Relaxed structures from a DFT study of interstitial O at the Σ3 (112)[1-10] symmetric tilt grain boundary in L12 Al3Sc

They can include metastable forms and reference structures, such as a clean host or a free molecule. Learned potentials proposed many of the starting structures, and made any amorphous part.

A periodic cell (Al180OSc60), relaxed in r2SCAN with the first 40 atoms held:
241
Lattice="11.5587 7.0782 0 -11.5587 7.0782 0 0 0 25.6101" pbc="T T T"
Sc 0 2.244 0.125
Sc 0 9.322 0.125
Al -7.167 4.613 0.354
Al -4.392 4.613 0.354
Al 4.392 4.613 0.354
Al 7.167 4.613 0.354
Al -1.486 4.699 0.416
Al 1.485 4.699 0.416
Al -1.486 11.777 0.416
Al 1.485 11.777 0.416
Sc -2.957 2.21 0.86
Sc 2.957 2.21 0.86
Al -5.78 9.195 0.866
Al 5.779 9.195 0.866
Sc -2.957 9.288 0.86
Sc 2.957 9.288 0.86
Al -10.169 7.025 1.826
Al -1.39 7.025 1.826
Al 1.39 7.025 1.826
Al 10.169 7.025 1.826
Al -7.186 6.944 1.862
Al -4.374 6.944 1.862
Al 4.373 6.943 1.862
Al 7.185 6.943 1.862
Al -5.78 4.835 23.697
Sc -2.883 4.805 23.654
Sc 2.883 4.805 23.654
Al 5.779 4.835 23.697
Sc -2.883 11.883 23.654
Sc 2.883 11.883 23.654
Al 0 4.733 23.753
Al 0 11.811 23.753
Al -9.997 7.127 24.718
Al -1.562 7.127 24.718
Al 1.562 7.127 24.718
Al 9.997 7.127 24.718
Al -7.208 7.172 24.718
Al -4.351 7.172 24.718
Al 4.351 7.172 24.718
Al 7.208 7.172 24.718
Al -2.898 4.568 2.743
Al 2.903 4.569 2.743
Al -2.896 11.647 2.742
Al 2.904 11.645 2.742
Sc -5.778 4.559 2.776
Sc 0.003 4.612 2.776
Sc 5.782 4.559 2.775
Sc 0.005 11.69 2.777
Al -1.421 2.217 3.407
Al 1.426 2.217 3.407
Al -1.417 9.293 3.408
Al 1.428 9.294 3.412
Al -7.219 9.273 3.467
Al -4.331 9.276 3.47
Al 4.339 9.274 3.47
Al 7.226 9.276 3.47
Al 0.006 14.055 4.347
Sc -8.671 6.958 4.353
Al -5.776 6.954 4.353
Sc -2.88 6.961 4.355
Al 0.006 6.976 4.351
Sc 2.888 6.958 4.36
Al 5.784 6.955 4.353
Sc 8.682 6.962 4.352
Al -7.22 4.601 5.226
Al -4.328 4.605 5.224
Al -1.44 4.616 5.219
Al 1.452 4.613 5.22
Al 4.34 4.603 5.227
Al 7.234 4.604 5.22
Al -1.435 11.693 5.218
Al 1.452 11.689 5.22
Al -2.875 2.249 5.979
Al 2.889 2.246 5.984
Sc 0.005 2.25 5.97
Sc -5.772 9.304 5.987
Al -2.874 9.324 5.982
Sc 0.011 9.324 5.98
Al 2.89 9.321 5.989
Sc 5.784 9.306 5.999
Al 7.245 6.951 6.844
Al -7.227 6.943 6.855
Al -4.324 6.946 6.856
Al 4.335 6.942 6.86
Al -10.11 6.954 6.864
Al -1.434 6.961 6.863
Al 1.449 6.95 6.868
Al 10.134 6.961 6.86
Al -5.774 4.584 7.748
Al 0.008 4.61 7.737
Al 5.796 4.586 7.732
Sc -2.876 11.682 7.749
Al 0.011 11.684 7.746
Sc -2.887 4.606 7.759
Sc 2.908 4.595 7.771
Sc 2.899 11.668 7.76
Al -1.422 2.238 8.469
Al 1.435 2.233 8.468
Al -7.226 9.277 8.456
Al -4.326 9.295 8.466
Al -1.426 9.314 8.475
Al 1.446 9.307 8.49
Al 4.334 9.285 8.474
Al 7.243 9.298 8.461
Sc -5.779 6.942 9.334
Sc 5.807 6.958 9.311
Al -8.65 6.928 9.376
Al 2.924 6.918 9.42
Al -2.9 6.956 9.377
Sc -0.005 6.974 9.387
Al 8.686 6.96 9.359
Sc 0.019 14.049 9.402
Al 1.478 4.675 10.348
Al -1.489 4.692 10.356
Al 7.233 4.665 10.399
Al 1.5 11.749 10.379
Al -1.481 11.77 10.363
Al -7.194 4.637 10.459
Al 4.437 4.624 10.482
Al -4.353 4.662 10.476
Sc 2.872 2.234 10.832
Sc -2.872 2.276 10.839
Sc -2.887 9.354 10.847
Al -0.003 2.337 10.941
Al -5.799 9.317 10.889
Sc 2.9 9.317 10.867
Al 5.802 9.33 10.885
Al 0.002 9.414 10.949
Al -7.214 6.925 11.914
Al -9.995 7.007 11.919
Al -4.357 6.992 11.916
Al -1.558 7.031 11.908
Al 7.265 7 11.871
Al 10.018 7.033 11.907
Al 1.496 7.053 11.908
Al 4.415 7.067 11.95
O 4.503 5.219 12.295
Sc 0.004 4.83 12.904
Sc -0.006 11.909 12.935
Al -1.489 2.387 13.219
Al 1.479 2.37 13.219
Al -7.229 9.37 13.191
Al -1.491 9.461 13.219
Al 1.477 9.459 13.229
Al 7.177 9.546 13.162
Al -4.41 9.586 13.15
Al 4.406 9.552 13.176
Sc 2.938 4.844 13.715
Sc -2.963 4.881 13.67
Al -5.785 4.969 13.677
Al 5.78 4.953 13.676
Sc 2.948 11.925 13.682
Sc -2.956 11.96 13.673
Al -10.167 7.13 14.641
Al -1.386 7.137 14.627
Al 1.391 7.132 14.645
Al 10.172 7.142 14.629
Al 7.134 7.213 14.633
Al -7.191 7.176 14.7
Al -4.38 7.235 14.665
Al 4.345 7.266 14.746
Al -2.914 9.599 15.548
Al -2.902 2.523 15.55
Sc -0.004 2.471 15.585
Al 2.88 2.495 15.574
Sc -0.009 9.547 15.588
Sc -5.799 9.613 15.576
Al 2.896 9.585 15.569
Sc 5.785 9.63 15.597
Al -1.429 4.865 16.221
Al 1.416 4.863 16.243
Al -1.426 11.946 16.219
Al 1.413 11.941 16.227
Al -7.237 4.874 16.303
Al -4.338 4.898 16.283
Al 4.328 4.895 16.275
Al 7.231 4.882 16.295
Al -0.01 0.1 17.159
Sc -8.684 7.188 17.184
Al -5.785 7.209 17.167
Sc -2.889 7.203 17.162
Al -0.011 7.185 17.168
Sc 2.866 7.199 17.198
Al 5.764 7.215 17.166
Sc 8.663 7.202 17.151
Al -1.45 2.464 18.029
Al 1.432 2.457 18.04
Al -1.455 9.547 18.03
Al 1.436 9.544 18.039
Al -7.234 9.551 18.037
Al -4.342 9.554 18.036
Al 4.326 9.559 18.049
Al 7.222 9.555 18.037
Al -2.885 4.835 18.796
Sc -0.006 4.827 18.79
Al 2.874 4.828 18.806
Sc 5.771 4.849 18.805
Sc -5.781 4.854 18.811
Al -2.888 11.912 18.793
Sc -0.005 11.906 18.788
Al 2.876 11.909 18.808
Al -10.127 7.195 19.684
Al -7.234 7.211 19.673
Al -4.328 7.214 19.668
Al -1.445 7.199 19.678
Al 1.43 7.197 19.688
Al 4.324 7.211 19.675
Al 7.23 7.21 19.667
Al 10.113 7.197 19.673
Sc -2.898 2.476 20.571
Al -0.005 2.464 20.56
Sc 2.889 2.473 20.576
Al -0.006 9.545 20.56
Al -5.783 9.572 20.561
Sc -2.898 9.555 20.573
Sc 2.888 9.553 20.581
Al 5.775 9.573 20.563
Al -1.435 4.841 21.286
Al 1.428 4.839 21.288
Al -7.23 4.865 21.282
Al -4.33 4.867 21.278
Al 4.328 4.863 21.281
Al 7.227 4.865 21.276
Al -1.436 11.918 21.285
Al 1.427 11.919 21.289
Sc -5.78 7.212 22.144
Sc 5.778 7.211 22.142
Sc -0.004 0.101 22.214
Al -8.658 7.206 22.195
Al -2.905 7.207 22.193
Sc -0.003 7.179 22.215
Al 2.9 7.206 22.197
Al 8.652 7.207 22.19
Al -1.497 2.385 23.181
Al 1.492 2.385 23.182
Al -1.497 9.463 23.183
Al 1.49 9.463 23.184
Al -7.202 9.496 23.295
Al -4.361 9.498 23.293
Al 4.358 9.496 23.296
Al 7.197 9.496 23.294

A periodic cell (Al180OSc60), relaxed in r2SCAN with the first 40 atoms held:
241
Lattice="11.5587 7.0782 0 -11.5587 7.0782 0 0 0 25.6101" pbc="T T T"
Sc 0 2.244 0.125
Sc 0 9.322 0.125
Al -7.167 4.613 0.354
Al -4.392 4.613 0.354
Al 4.392 4.613 0.354
Al 7.167 4.613 0.354
Al -1.486 4.699 0.416
Al 1.485 4.699 0.416
Al -1.486 11.777 0.416
Al 1.485 11.777 0.416
Sc -2.957 2.21 0.86
Sc 2.957 2.21 0.86
Al -5.78 9.195 0.866
Al 5.779 9.195 0.866
Sc -2.957 9.288 0.86
Sc 2.957 9.288 0.86
Al -10.169 7.025 1.826
Al -1.39 7.025 1.826
Al 1.39 7.025 1.826
Al 10.169 7.025 1.826
Al -7.186 6.944 1.862
Al -4.374 6.944 1.862
Al 4.373 6.943 1.862
Al 7.185 6.943 1.862
Al -5.78 4.835 23.697
Sc -2.883 4.805 23.654
Sc 2.883 4.805 23.654
Al 5.779 4.835 23.697
Sc -2.883 11.883 23.654
Sc 2.883 11.883 23.654
Al 0 4.733 23.753
Al 0 11.811 23.753
Al -9.997 7.127 24.718
Al -1.562 7.127 24.718
Al 1.562 7.127 24.718
Al 9.997 7.127 24.718
Al -7.208 7.172 24.718
Al -4.351 7.172 24.718
Al 4.351 7.172 24.718
Al 7.208 7.172 24.718
Al -2.901 4.569 2.743
Al 2.902 4.568 2.743
Al -2.9 11.646 2.743
Al 2.901 11.647 2.743
Sc -5.78 4.559 2.776
Sc 0 4.612 2.774
Sc 5.78 4.559 2.776
Sc -0.001 11.691 2.776
Al -1.423 2.215 3.405
Al 1.424 2.217 3.409
Al -1.424 9.294 3.407
Al 1.422 9.297 3.406
Al -7.222 9.275 3.471
Al -4.336 9.276 3.472
Al 4.335 9.275 3.466
Al 7.222 9.275 3.468
Al 0 6.977 4.346
Al -0.001 14.054 4.348
Sc -8.674 6.961 4.356
Al -5.779 6.956 4.353
Sc -2.884 6.96 4.356
Sc 2.886 6.962 4.352
Al 5.778 6.954 4.352
Sc 8.673 6.96 4.353
Al -7.227 4.604 5.223
Al -4.335 4.604 5.224
Al -1.446 4.613 5.216
Al 1.448 4.613 5.215
Al 4.334 4.604 5.227
Al 7.224 4.602 5.225
Al -1.445 11.693 5.218
Al 1.442 11.695 5.218
Al -2.884 2.244 5.981
Sc 0 2.246 5.964
Al 2.881 2.248 5.985
Sc -5.779 9.305 6.001
Al -2.882 9.323 5.985
Sc -0.001 9.328 5.974
Al 2.883 9.329 5.979
Sc 5.777 9.307 5.99
Al -7.23 6.944 6.856
Al -4.325 6.942 6.857
Al 4.329 6.945 6.856
Al 7.227 6.94 6.853
Al -10.124 6.959 6.865
Al -1.441 6.96 6.854
Al 1.45 6.964 6.851
Al 10.118 6.955 6.862
Al -5.782 4.582 7.741
Al 0.004 4.612 7.722
Al -0.003 11.691 7.745
Sc -2.891 4.593 7.762
Sc 2.893 4.601 7.765
Al 5.778 4.58 7.751
Sc -2.896 11.673 7.756
Sc 2.889 11.682 7.757
Al -1.438 2.221 8.459
Al 1.422 2.241 8.476
Al -7.235 9.289 8.47
Al -4.328 9.285 8.476
Al -1.437 9.318 8.471
Al 1.44 9.324 8.467
Al 4.328 9.292 8.467
Al 7.214 9.282 8.455
Sc -5.786 6.941 9.331
Sc 5.778 6.936 9.34
Sc 0.027 7.004 9.343
Al -2.885 6.94 9.383
Al 2.909 6.946 9.384
Al 8.649 6.922 9.373
Al -8.663 6.953 9.38
Sc -0.01 14.053 9.406
Al -1.45 4.66 10.332
Al -4.415 4.613 10.373
Al 1.457 4.694 10.365
Al -1.493 11.755 10.369
Al 1.491 11.77 10.363
Al 7.197 4.639 10.479
Al -7.215 4.655 10.469
Al 4.354 4.658 10.483
Sc -2.91 2.214 10.817
Sc 2.872 2.276 10.847
Sc 2.878 9.345 10.848
Al -0.027 2.343 10.948
Al -5.791 9.318 10.889
Sc -2.882 9.319 10.857
Al 5.765 9.306 10.892
Al 0.006 9.434 10.937
Al -10.005 7.029 11.916
Al -7.231 6.985 11.914
Al -4.437 7.006 11.901
Al 1.539 7.026 11.909
Al 4.347 6.981 11.923
Al 7.197 6.958 11.919
Al 9.985 6.992 11.912
Al -1.459 7.127 11.912
O -1.745 5.312 12.051
Sc 0.011 11.905 12.927
Sc 0.028 4.859 13.033
Al 7.18 9.555 13.148
Al -1.503 2.311 13.224
Al 1.502 2.369 13.225
Al -7.17 9.54 13.159
Al -1.485 9.474 13.234
Al 1.49 9.452 13.228
Al 4.392 9.548 13.16
Al -4.397 9.557 13.159
Sc -2.954 4.874 13.722
Sc 2.974 4.871 13.686
Al -5.781 4.968 13.675
Al 5.788 4.962 13.675
Sc -2.954 11.938 13.681
Sc 2.957 11.944 13.676
Al -10.167 7.132 14.635
Al 1.389 7.142 14.636
Al 10.178 7.116 14.636
Al -7.178 7.217 14.667
Al -4.361 7.219 14.67
Al -1.381 7.194 14.705
Al 4.386 7.222 14.67
Al 7.199 7.22 14.668
Al -2.897 2.511 15.566
Sc -0.001 2.47 15.582
Al 2.903 2.515 15.559
Sc -5.777 9.599 15.587
Al -2.894 9.588 15.567
Sc 0.011 9.574 15.599
Al 2.909 9.595 15.558
Sc 5.79 9.606 15.582
Al -1.415 4.873 16.226
Al 1.426 4.87 16.22
Al -1.427 11.94 16.238
Al 1.432 11.949 16.23
Al -7.219 4.883 16.285
Al -4.334 4.886 16.303
Al 4.34 4.884 16.287
Al 7.223 4.883 16.285
Al 0.003 0.106 17.162
Sc -8.672 7.198 17.168
Al -5.78 7.205 17.172
Sc -2.888 7.202 17.191
Al 0.004 7.194 17.168
Sc 2.891 7.2 17.172
Al 5.786 7.203 17.165
Sc 8.678 7.195 17.169
Al -1.441 2.465 18.032
Al 1.446 2.465 18.032
Al -1.442 9.55 18.043
Al 1.449 9.544 18.038
Al -7.225 9.553 18.039
Al -4.333 9.556 18.043
Al 4.339 9.554 18.037
Al 7.225 9.55 18.043
Al -2.878 4.829 18.806
Sc 0.004 4.831 18.788
Al 2.883 4.834 18.798
Sc 5.78 4.849 18.81
Sc -5.777 4.85 18.814
Al -2.88 11.911 18.802
Sc 0.005 11.911 18.79
Al 2.885 11.913 18.798
Al -10.116 7.198 19.68
Al -7.23 7.211 19.671
Al -4.328 7.212 19.676
Al -1.435 7.2 19.684
Al 1.444 7.198 19.683
Al 4.332 7.212 19.67
Al 7.234 7.21 19.671
Al 10.121 7.199 19.679
Sc -2.891 2.475 20.577
Al 0.002 2.467 20.558
Sc 2.894 2.477 20.575
Al 0.002 9.546 20.562
Al -5.78 9.573 20.564
Sc -2.894 9.554 20.579
Sc 2.896 9.555 20.575
Al 5.782 9.571 20.563
Al -1.43 4.839 21.288
Al 1.432 4.841 21.287
Al -7.228 4.866 21.282
Al -4.327 4.864 21.28
Al 4.33 4.866 21.28
Al 7.231 4.866 21.279
Al -1.431 11.92 21.288
Al 1.433 11.921 21.287
Sc -5.779 7.212 22.146
Sc 5.781 7.212 22.145
Sc 0.001 0.102 22.215
Al -8.656 7.207 22.194
Al -2.902 7.207 22.195
Sc 0.001 7.18 22.215
Al 2.904 7.207 22.192
Al 8.657 7.207 22.193
Al -1.494 2.385 23.184
Al 1.494 2.385 23.183
Al -1.494 9.463 23.184
Al 1.495 9.463 23.184
Al -7.2 9.497 23.292
Al -4.36 9.497 23.294
Al 4.358 9.495 23.297
Al 7.2 9.497 23.292

A periodic cell (Al180OSc60), relaxed in r2SCAN with the first 40 atoms held:
241
Lattice="11.5587 7.0782 0 -11.5587 7.0782 0 0 0 25.6101" pbc="T T T"
Sc 0 2.244 0.125
Sc 0 9.322 0.125
Al -7.167 4.613 0.354
Al -4.392 4.613 0.354
Al 4.392 4.613 0.354
Al 7.167 4.613 0.354
Al -1.486 4.699 0.416
Al 1.485 4.699 0.416
Al -1.486 11.777 0.416
Al 1.485 11.777 0.416
Sc -2.957 2.21 0.86
Sc 2.957 2.21 0.86
Al -5.78 9.195 0.866
Al 5.779 9.195 0.866
Sc -2.957 9.288 0.86
Sc 2.957 9.288 0.86
Al -10.169 7.025 1.826
Al -1.39 7.025 1.826
Al 1.39 7.025 1.826
Al 10.169 7.025 1.826
Al -7.186 6.944 1.862
Al -4.374 6.944 1.862
Al 4.373 6.943 1.862
Al 7.185 6.943 1.862
Al -5.78 4.835 23.697
Sc -2.883 4.805 23.654
Sc 2.883 4.805 23.654
Al 5.779 4.835 23.697
Sc -2.883 11.883 23.654
Sc 2.883 11.883 23.654
Al 0 4.733 23.753
Al 0 11.811 23.753
Al -9.997 7.127 24.718
Al -1.562 7.127 24.718
Al 1.562 7.127 24.718
Al 9.997 7.127 24.718
Al -7.208 7.172 24.718
Al -4.351 7.172 24.718
Al 4.351 7.172 24.718
Al 7.208 7.172 24.718
Al -2.901 4.566 2.746
Al 2.901 4.567 2.747
Al -2.901 11.641 2.743
Al 2.902 11.645 2.744
Sc -5.779 4.559 2.779
Sc 0.001 4.612 2.78
Sc 5.778 4.557 2.777
Sc 0.001 11.688 2.775
Al -1.423 2.215 3.411
Al 1.423 2.217 3.415
Al -1.424 9.29 3.412
Al 1.424 9.293 3.412
Al -7.224 9.275 3.475
Al -4.337 9.272 3.473
Al 4.333 9.273 3.47
Al 7.221 9.274 3.471
Al 0.001 14.053 4.348
Sc -8.673 6.96 4.357
Al -5.779 6.955 4.357
Sc -2.884 6.957 4.36
Al -0.002 6.972 4.355
Sc 2.88 6.956 4.362
Al 5.774 6.953 4.355
Sc 8.673 6.956 4.352
Al -7.226 4.605 5.229
Al -4.331 4.603 5.231
Al -1.445 4.611 5.229
Al 1.444 4.609 5.231
Al 4.33 4.601 5.235
Al 7.225 4.599 5.223
Al -1.444 11.683 5.214
Al 1.448 11.687 5.219
Al -2.885 2.243 5.979
Sc 0.001 2.243 5.986
Al 2.882 2.246 5.999
Sc -5.779 9.305 6.003
Al -2.881 9.315 5.988
Sc 0.001 9.318 5.977
Al 2.88 9.323 5.987
Sc 5.774 9.307 5.993
Al 7.225 6.939 6.848
Al -7.23 6.948 6.864
Al -4.325 6.941 6.865
Al -1.441 6.95 6.88
Al 1.439 6.948 6.888
Al 4.32 6.941 6.859
Al 10.113 6.947 6.851
Al -10.114 6.954 6.862
Al -0.016 4.599 7.748
Al 5.779 4.586 7.748
Sc -2.889 11.668 7.75
Al 0.001 11.663 7.731
Al -5.782 4.586 7.753
Sc -2.895 4.591 7.782
Sc 2.881 4.593 7.788
Sc 2.893 11.684 7.77
Al -1.459 2.201 8.461
Al 1.421 2.227 8.516
Al -7.229 9.289 8.482
Al -4.325 9.288 8.472
Al -1.43 9.299 8.479
Al 1.434 9.304 8.478
Al 4.322 9.287 8.458
Al 7.217 9.282 8.455
Sc -5.776 6.947 9.341
Sc 5.778 6.957 9.323
Al -2.9 6.934 9.4
Sc -0.001 6.948 9.434
Al 2.904 6.928 9.431
Al 8.641 6.926 9.367
Al -8.662 6.968 9.395
Sc -0.016 13.988 9.358
Al -1.485 4.645 10.428
Al 1.402 4.644 10.38
Al 4.43 4.668 10.384
Al -1.497 11.753 10.362
Al 1.5 11.768 10.375
Al -7.199 4.673 10.487
Al -4.359 4.66 10.507
Al 7.213 4.654 10.454
Sc -2.93 2.241 10.829
Sc -2.879 9.342 10.848
Sc 2.894 9.37 10.838
Al -0.098 2.175 10.873
Sc 2.896 2.318 10.891
Al -5.766 9.327 10.899
Al 5.765 9.325 10.886
Al 0.005 9.419 10.944
Al -7.211 6.992 11.915
Al -4.363 6.988 11.922
Al -1.601 7.035 11.931
Al 4.325 6.965 11.903
Al 7.186 6.966 11.912
Al 9.979 7.019 11.891
Al -10.01 7.053 11.89
Al 1.558 7.138 11.921
O 1.711 3.978 12.163
Sc 0.002 11.932 12.915
Sc 0.004 4.919 13.042
Al -1.475 2.426 13.187
Al 1.395 2.376 13.192
Al -7.099 9.508 13.19
Al -4.371 9.548 13.169
Al -1.474 9.472 13.219
Al 1.495 9.498 13.223
Al 4.386 9.541 13.157
Al 7.158 9.549 13.152
Sc 2.991 4.864 13.649
Sc -2.97 4.88 13.672
Al -5.78 4.971 13.669
Al 5.806 4.963 13.682
Sc -2.945 11.96 13.669
Sc 2.96 11.965 13.661
Al -10.178 7.115 14.641
Al 1.41 7.144 14.628
Al -1.394 7.155 14.649
Al 10.17 7.158 14.614
Al -7.172 7.216 14.671
Al -4.365 7.223 14.675
Al 4.398 7.222 14.664
Al 7.196 7.223 14.668
Al -2.898 2.516 15.537
Al 2.894 2.52 15.496
Sc -0.011 2.463 15.582
Sc -5.759 9.6 15.605
Al -2.889 9.596 15.557
Sc 0.006 9.552 15.588
Al 2.907 9.599 15.553
Sc 5.786 9.608 15.581
Al -1.421 4.869 16.215
Al 1.421 4.868 16.185
Al 1.429 11.947 16.222
Al -1.411 11.952 16.213
Al -7.22 4.889 16.279
Al -4.332 4.888 16.282
Al 4.337 4.876 16.286
Al 7.232 4.892 16.279
Al 0.001 0.106 17.163
Sc -8.676 7.213 17.15
Al -5.777 7.206 17.168
Sc -2.881 7.203 17.171
Al 0.004 7.179 17.156
Sc 2.888 7.201 17.162
Al 5.786 7.205 17.158
Sc 8.682 7.204 17.16
Al -1.446 2.469 18.027
Al 1.448 2.472 18.02
Al -1.44 9.545 18.034
Al 1.448 9.542 18.032
Al -7.224 9.556 18.038
Al -4.326 9.555 18.045
Al 4.336 9.556 18.033
Al 7.228 9.556 18.033
Al -2.879 4.833 18.795
Sc 0.004 4.829 18.777
Al 2.885 4.835 18.792
Sc 5.782 4.85 18.806
Sc -5.778 4.851 18.807
Al -2.878 11.912 18.795
Sc 0.003 11.907 18.783
Al 2.883 11.914 18.789
Al -10.119 7.199 19.671
Al -7.233 7.212 19.666
Al -4.326 7.211 19.67
Al -1.434 7.198 19.678
Al 1.442 7.195 19.674
Al 4.331 7.211 19.664
Al 7.235 7.212 19.665
Al 10.121 7.199 19.675
Sc -2.892 2.477 20.569
Al 0.001 2.468 20.551
Sc 2.892 2.476 20.569
Al 0.001 9.545 20.557
Al -5.78 9.571 20.558
Sc -2.892 9.554 20.575
Sc 2.895 9.553 20.57
Al 5.78 9.572 20.557
Al -1.43 4.84 21.284
Al 1.432 4.841 21.283
Al -7.23 4.865 21.277
Al -4.328 4.865 21.277
Al 4.33 4.865 21.278
Al 7.231 4.865 21.277
Al -1.431 11.92 21.284
Al 1.434 11.92 21.283
Sc -5.778 7.211 22.144
Sc 5.781 7.212 22.141
Sc 0.001 0.103 22.211
Al -8.655 7.207 22.19
Al -2.901 7.206 22.191
Sc 0.002 7.18 22.213
Al 2.905 7.206 22.191
Al 8.656 7.207 22.189
Al -1.493 2.386 23.178
Al 1.494 2.385 23.179
Al -1.494 9.463 23.182
Al 1.494 9.463 23.18
Al -7.2 9.497 23.286
Al -4.36 9.497 23.292
Al 4.359 9.496 23.289
Al 7.199 9.497 23.288
